Relaxed point defects in Nb12Te21Sb7 (R3m)

Each is one defect in a periodic cell, named by the atoms that it adds and removes. Nearby atoms may have rearranged, and its site needn't be the most stable one. Unless it was free, the lattice is the bulk crystal's, which may come from another functional.

One interstitial H atom (HNb12Sb7Te21), relaxed in r2SCAN with the lattice free:
41
Lattice="-7.0169 4.0382 5.7213 -7.0169 -4.0382 -5.7213 0 -8.1026 5.7397" pbc="T T T"
Nb -7.017 -6.803 -3.754
Nb -9.401 -2.677 -3.756
Nb -4.632 -2.677 -3.756
Te -7.017 -4.05 -2.848
Te -8.765 -7.08 -1.42
Te -5.269 -7.08 -1.42
Te -7.017 -4.056 0.234
Te -7.017 -9.482 0.936
Nb -9.435 -5.453 0.922
Nb -4.598 -5.453 0.922
Te -11.719 -1.351 0.924
Te -2.314 -1.351 0.924
Nb -7.017 -1.342 0.948
Sb -7.017 -6.75 1.881
Sb -9.345 -2.723 1.935
Sb -4.688 -2.723 1.935
H -7.017 -5.213 3.715
Te -9.43 -5.384 3.816
Te -4.604 -5.384 3.816
Te -7.017 -1.425 3.817
Nb -9.429 2.636 3.751
Nb -4.604 2.636 3.751
Te -8.762 -9.105 4.306
Te -5.272 -9.105 4.306
Te -10.527 -0.015 4.295
Te -3.506 -0.015 4.295
Nb -7.017 -6.662 4.724
Sb -11.738 -6.784 4.795
Sb -2.295 -6.784 4.795
Nb -9.432 -2.677 4.842
Nb -4.601 -2.677 4.842
Sb -7.017 1.355 4.772
Sb -7.017 -4.005 5.735
Te -8.775 -7.096 7.158
Te -5.258 -7.096 7.158
Te -10.526 -4.075 7.169
Te -3.508 -4.075 7.169
Te -8.761 -1.023 7.161
Te -5.272 -1.023 7.161
Te -7.017 -4.074 8.651
Nb -7.017 -1.282 9.483
